Relaxed structures: Pca21 HfO2(110) on F-43m GaAs(110)

2 cells of HfO2(110) on 3 of GaAs(110), with [1-10] along [1-1-2]; the film is strained by −2.9% and −4.4% in the plane and +3.0% along its normal. The learned potential PET-MAD placed the film on the substrate, for up to three pairs of terminations. DFT then relaxed up to 6 Å on each side of the interface, with the rest of the substrate held and the rest of the film rigid, and the same atoms of each slab alone.

The strained slab of Pca21 HfO2(110) alone (40 Hf and 80 O atoms), relaxed in r2SCAN+rVV10:
120
Lattice="3.9949 5.6497 0 -7.9899 5.6497 0 0 0 32" pbc="T T F"
O -1.012 5 6.825
O -5.007 7.826 6.825
O -0.701 0.497 7.379
O -4.695 3.322 7.379
O 1.164 7.498 7.511
O -2.831 10.323 7.511
Hf -2.669 4.039 7.632
Hf -6.664 6.864 7.632
Hf -0.755 6.784 7.71
Hf -4.749 9.609 7.71
O 1.154 3.32 7.83
O -2.841 6.144 7.83
O -1.411 3.332 8.974
O -5.406 6.157 8.974
Hf 2.289 6.844 9.05
Hf -1.706 9.669 9.05
O 0.223 5.917 9.369
O -3.771 8.742 9.369
O 0.331 1.513 9.603
Hf 0.445 3.862 9.565
O -3.664 4.338 9.603
O 2.486 4.799 9.565
Hf -3.55 6.687 9.565
O -1.509 7.624 9.565
O -2.157 1.914 11.044
O -6.151 4.739 11.044
O 1.392 3.156 11.207
O -2.603 5.981 11.207
O -0.745 4.379 11.314
Hf -0.627 6.575 11.322
O -4.74 7.204 11.314
Hf -4.622 9.4 11.322
Hf -2.72 3.83 11.436
Hf -6.715 6.655 11.437
O 3.58 5.615 11.979
O -0.415 8.44 11.979
O 0.862 5.792 12.495
O -3.132 8.617 12.495
Hf 0.35 3.895 13.038
Hf -3.645 6.719 13.038
Hf -1.567 1.145 13.184
Hf -5.562 3.97 13.184
O 0.444 1.854 13.319
O -3.551 4.679 13.319
O -1.642 3.209 13.391
O 2.41 3.626 13.369
O -5.637 6.034 13.391
O -1.585 6.451 13.369
O 0.17 4.686 14.899
O 3.2 5.822 14.877
O 1.175 7.131 14.948
O -3.825 7.511 14.899
O -0.795 8.646 14.877
O -2.82 9.956 14.948
Hf -2.82 3.611 15.084
Hf -6.814 6.436 15.084
Hf -0.779 6.534 15.228
Hf -4.773 9.359 15.228
O 1.616 2.578 15.819
O -2.379 5.403 15.819
O -1.195 2.846 16.177
O -5.19 5.671 16.177
Hf 2.266 6.605 16.765
Hf -1.729 9.43 16.765
Hf 0.349 3.855 16.911
Hf -3.646 6.68 16.911
O 2.36 4.564 17.047
O -1.635 7.389 17.047
O 0.332 0.687 17.096
O -3.663 3.511 17.096
O 0.274 5.919 17.119
O -3.721 8.744 17.119
O -1.909 1.746 18.627
O 1.121 2.882 18.604
O -5.904 4.571 18.627
O -2.874 5.707 18.604
O -0.904 4.192 18.675
O -4.899 7.017 18.675
Hf -0.903 6.321 18.811
Hf -4.898 9.146 18.811
Hf -2.857 3.595 18.955
Hf -6.852 6.42 18.955
O 3.532 5.288 19.546
O -0.463 8.113 19.546
O 0.605 5.623 20.01
O -3.39 8.448 20.01
Hf 0.179 3.688 20.554
Hf -3.816 6.513 20.554
O 0.311 1.645 20.683
O -3.684 4.47 20.683
Hf 2.285 6.46 20.681
Hf -1.71 9.285 20.681
O -1.816 2.869 20.787
O -5.811 5.694 20.787
O 2.173 3.766 20.953
O -1.822 6.59 20.953
Hf -2.791 3.513 22.433
O -0.606 4.397 22.4
Hf -6.786 6.338 22.433
O 1.004 6.929 22.429
O -4.601 7.222 22.4
O -2.991 9.754 22.429
O 3.184 5.861 22.626
O -0.811 8.685 22.626
Hf -0.994 6.431 22.945
Hf -4.989 9.256 22.945
O 1.097 2.607 23.039
O -2.898 5.432 23.039
O -2.053 3.026 24.175
O -6.048 5.851 24.175
Hf 2.038 6.49 24.284
Hf -1.957 9.315 24.284
Hf -0.008 3.561 24.363
Hf -4.003 6.385 24.363
O 2.021 4.442 24.498
O -1.973 7.267 24.498
O 0.016 5.715 24.61
O -3.979 8.54 24.61
O -0.366 1.685 25.181
O -4.361 4.51 25.181

The interface (36 As, 36 Ga, 40 Hf and 80 O atoms), relaxed in r2SCAN+rVV10:
192
Lattice="3.9949 5.6497 0 -7.9899 5.6497 0 0 0 56" pbc="T T F"
As -0.008 1.229 6.586
As -4.003 6.878 6.586
As -0.008 6.878 6.586
Ga -2.005 2.421 7.256
Ga -6 8.071 7.256
Ga -2.005 8.071 7.256
Ga -0.001 0.015 8.74
Ga -3.996 5.665 8.74
Ga -0.001 5.665 8.74
As -5.995 4.246 8.84
As -2 4.246 8.84
As 1.995 4.246 8.84
As -0.001 1.387 10.806
Ga -1.998 2.811 10.837
As -3.996 7.037 10.806
As -0.001 7.037 10.806
Ga -5.993 8.46 10.837
Ga -1.998 8.46 10.837
Ga 0 0 12.819
As -5.992 4.237 12.819
As -1.998 4.237 12.819
As 1.998 4.237 12.819
Ga -3.995 5.65 12.819
Ga 0 5.65 12.819
As 0 1.412 14.817
Ga -1.998 2.825 14.817
Ga 1.998 2.825 14.817
As -3.995 7.062 14.817
As 0 7.062 14.817
Ga -1.998 8.475 14.817
Ga 0 0 16.814
As -5.992 4.237 16.814
As -1.998 4.237 16.814
As 1.998 4.237 16.814
Ga -3.995 5.65 16.814
Ga 0 5.65 16.814
As 0 1.412 18.811
Ga -1.998 2.825 18.811
Ga 1.998 2.825 18.811
As -3.995 7.062 18.811
As 0 7.062 18.811
Ga -1.998 8.475 18.811
Ga 0 0 20.809
As -5.992 4.237 20.809
As -1.998 4.237 20.809
As 1.998 4.237 20.809
Ga -3.995 5.65 20.809
Ga 0 5.65 20.809
As 0 1.412 22.806
Ga -1.998 2.825 22.806
Ga 1.998 2.825 22.806
As -3.995 7.062 22.806
As 0 7.062 22.806
Ga -1.998 8.475 22.806
As -2 4.223 24.809
As 1.979 4.25 24.779
Ga -3.989 5.643 24.786
Ga -0.02 5.672 24.833
As -1.996 9.877 24.827
Ga -3.997 11.292 24.782
As -4.002 7.13 26.748
As 0.006 1.44 26.766
Ga -2.028 2.784 26.791
Ga 1.991 2.899 26.807
As -0.025 7.05 26.87
Ga -1.985 8.508 26.879
Ga -4.046 10.925 28.342
Ga -4.005 5.379 28.384
Ga 0.033 5.444 28.744
As -2.022 4.109 28.819
As 1.984 4.024 28.939
As -1.988 9.803 29.013
O -0.107 5.966 30.591
O -4.091 8.462 30.937
O 0.442 0.811 31.648
Hf -1.571 4.521 31.619
Hf -5.564 7.384 31.705
O -1.488 2.355 31.82
Hf 0.619 7.382 31.837
Hf -3.319 10.102 31.78
O -3.481 3.743 31.852
O -5.442 5.246 31.947
O 1.343 3.386 31.974
O -2.489 6.218 31.969
O 3.376 4.877 33.343
Hf -0.653 1.34 33.423
O -0.697 4.612 33.397
O 1.33 6.261 33.397
O -0.62 7.732 33.394
Hf -4.661 4.2 33.549
O -4.702 7.449 33.469
O -2.658 9.096 33.459
Hf 1.382 4.205 33.754
Hf -2.602 7.047 33.755
O 0.799 2.322 34.363
O -3.201 5.212 34.421
O -1.981 2.643 34.593
O -5.983 5.461 34.671
Hf 0.467 7.137 35.291
Hf -3.568 9.976 35.295
Hf -1.529 4.395 35.429
Hf -5.513 7.223 35.45
O -0.573 0.5 35.589
O -4.508 3.32 35.611
O 2.47 3.696 35.572
O 0.449 5.015 35.617
O -1.497 6.532 35.568
O -3.535 7.859 35.644
O 1.302 1.978 37.116
O -2.693 4.803 37.116
O 1.24 7.218 37.138
O -2.755 10.043 37.138
O -0.784 3.331 37.187
O -4.779 6.156 37.187
Hf 1.224 4.041 37.323
Hf -2.771 6.866 37.323
Hf -0.695 1.29 37.467
Hf -4.69 4.115 37.467
O 2.767 5.054 38.058
O -1.229 7.878 38.058
O -0.039 5.318 38.416
O -4.034 8.143 38.416
Hf -1.644 4.184 39.004
Hf -5.639 7.009 39.004
Hf 0.398 7.11 39.15
Hf -3.597 9.934 39.15
O 0.396 0.768 39.286
O 1.411 3.212 39.335
O -3.599 3.593 39.286
O -2.584 6.037 39.335
O -1.626 2.077 39.358
O -5.621 4.902 39.358
O 3.218 4.688 40.843
O -0.777 7.513 40.843
O -0.838 4.278 40.866
O 1.133 6.041 40.914
O -4.833 7.103 40.866
O -2.862 8.866 40.914
Hf -0.855 1.101 41.05
Hf -4.85 3.926 41.05
Hf 1.221 4 41.194
Hf -2.774 6.825 41.194
O 0.688 2.114 41.785
O -3.307 4.939 41.785
O -2.118 2.378 42.143
O -6.113 5.203 42.143
Hf 0.273 6.894 42.732
Hf -3.722 9.719 42.732
Hf -1.681 4.17 42.877
Hf -5.676 6.995 42.877
O 2.312 3.478 43.013
O -1.683 6.303 43.013
O 0.29 4.787 43.085
O 3.328 5.923 43.063
O -3.705 7.612 43.085
O -0.667 8.747 43.063
O 1.135 1.753 44.575
O -0.935 3.102 44.636
O -2.861 4.578 44.575
O -4.93 5.927 44.636
O 1.082 6.996 44.596
O -2.913 9.821 44.596
Hf 1.067 3.832 44.757
Hf -2.928 6.656 44.757
Hf -0.884 1.038 44.91
Hf -4.879 3.863 44.91
O 2.583 4.822 45.582
O -1.412 7.647 45.582
O -0.21 5.143 45.834
O -4.205 7.968 45.834
Hf -1.785 3.966 46.432
Hf -5.78 6.791 46.432
O 0.251 0.502 46.775
O -1.778 1.865 46.833
O 1.144 2.98 46.77
O -3.744 3.327 46.775
O -5.773 4.69 46.833
O -2.851 5.805 46.77
Hf 0.207 6.84 46.784
Hf -3.788 9.665 46.784
O -1.008 4.218 48.224
O -5.003 7.043 48.224
Hf -0.966 0.84 48.391
Hf -4.961 3.665 48.391
O 2.992 4.46 48.422
O -1.003 7.285 48.422
Hf 0.895 3.775 48.531
O 1.075 5.94 48.502
Hf -3.1 6.6 48.531
O -2.92 8.765 48.502
O 0.205 2.08 49.407
O -3.79 4.904 49.407

The strained slab of Pca21 HfO2(110) alone (40 Hf and 80 O atoms), relaxed in r2SCAN+rVV10:
120
Lattice="3.9949 5.6497 0 -7.9899 5.6497 0 0 0 32" pbc="T T F"
O -0.185 5.816 6.709
O -4.18 8.641 6.709
O 0.472 0.876 7.617
O -3.523 3.701 7.617
Hf -1.533 4.584 7.575
Hf -5.529 7.409 7.575
O -1.487 2.392 7.694
O -5.482 5.216 7.694
Hf 0.604 7.33 7.718
Hf -3.392 10.155 7.718
O 1.373 3.389 7.896
O -2.622 6.214 7.896
Hf -0.662 1.398 9.328
Hf -4.657 4.223 9.328
O -0.718 4.646 9.342
O 3.361 4.92 9.272
O 1.332 6.289 9.327
O -4.713 7.471 9.342
O -0.634 7.745 9.272
O -2.662 9.114 9.327
Hf 1.38 4.233 9.669
Hf -2.615 7.058 9.669
O 0.774 2.372 10.301
O -3.221 5.197 10.301
O -1.991 2.666 10.505
O -5.987 5.491 10.504
Hf 0.442 7.175 11.191
Hf -3.552 10 11.191
Hf -1.542 4.412 11.344
Hf -5.537 7.237 11.344
O -0.545 0.516 11.505
O -4.54 3.341 11.505
O 2.477 3.719 11.471
O 0.442 5.044 11.531
O -1.518 6.543 11.471
O -3.553 7.869 11.531
O 1.292 1.999 13.016
O -2.702 4.824 13.016
O 1.231 7.238 13.039
O -2.764 10.063 13.039
O -0.793 3.351 13.087
O -4.788 6.176 13.087
Hf 1.215 4.061 13.223
Hf -2.78 6.886 13.223
Hf -0.704 1.31 13.367
Hf -4.699 4.135 13.367
O 2.758 5.074 13.958
O -1.238 7.899 13.958
O -0.048 5.338 14.316
O -4.043 8.163 14.316
Hf -1.653 4.205 14.905
Hf -5.648 7.029 14.905
Hf 0.389 7.13 15.051
Hf -3.606 9.955 15.051
O 0.387 0.788 15.186
O 1.402 3.233 15.236
O -3.608 3.613 15.186
O -2.593 6.058 15.236
O -1.635 2.098 15.258
O -5.63 4.923 15.258
O 3.209 4.709 16.744
O -0.786 7.534 16.744
O -0.847 4.299 16.766
O 1.124 6.061 16.814
O -4.842 7.123 16.766
O -2.871 8.886 16.814
Hf -0.864 1.122 16.951
Hf -4.859 3.947 16.951
Hf 1.212 4.021 17.094
Hf -2.783 6.846 17.094
O 0.679 2.135 17.685
O -3.316 4.96 17.685
O -2.127 2.399 18.044
O -6.122 5.224 18.044
Hf 0.264 6.915 18.632
Hf -3.731 9.74 18.632
Hf -1.69 4.191 18.778
Hf -5.685 7.015 18.778
O 2.304 3.498 18.913
O -1.692 6.323 18.913
O 0.281 4.808 18.985
O 3.319 5.943 18.963
O -3.714 7.633 18.985
O -0.676 8.768 18.963
O 1.125 1.773 20.475
O -0.944 3.123 20.537
O -2.87 4.598 20.475
O -4.939 5.948 20.537
O 1.073 7.016 20.496
O -2.922 9.841 20.496
Hf 1.058 3.852 20.657
Hf -2.937 6.677 20.657
Hf -0.893 1.059 20.811
Hf -4.888 3.884 20.811
O 2.574 4.843 21.483
O -1.421 7.668 21.483
O -0.219 5.163 21.734
O -4.214 7.988 21.734
Hf -1.794 3.986 22.333
Hf -5.789 6.811 22.333
O 0.242 0.523 22.675
O -1.787 1.886 22.733
O 1.135 3 22.671
O -3.753 3.348 22.675
O -5.782 4.711 22.733
O -2.86 5.825 22.671
Hf 0.198 6.861 22.685
Hf -3.797 9.686 22.685
O -1.017 4.238 24.125
O -5.012 7.063 24.125
Hf -0.975 0.861 24.292
Hf -4.97 3.686 24.292
O 2.983 4.48 24.322
O -1.012 7.305 24.322
Hf 0.886 3.796 24.431
O 1.066 5.96 24.402
Hf -3.109 6.62 24.431
O -2.929 8.785 24.402
O 0.196 2.1 25.307
O -3.799 4.925 25.307
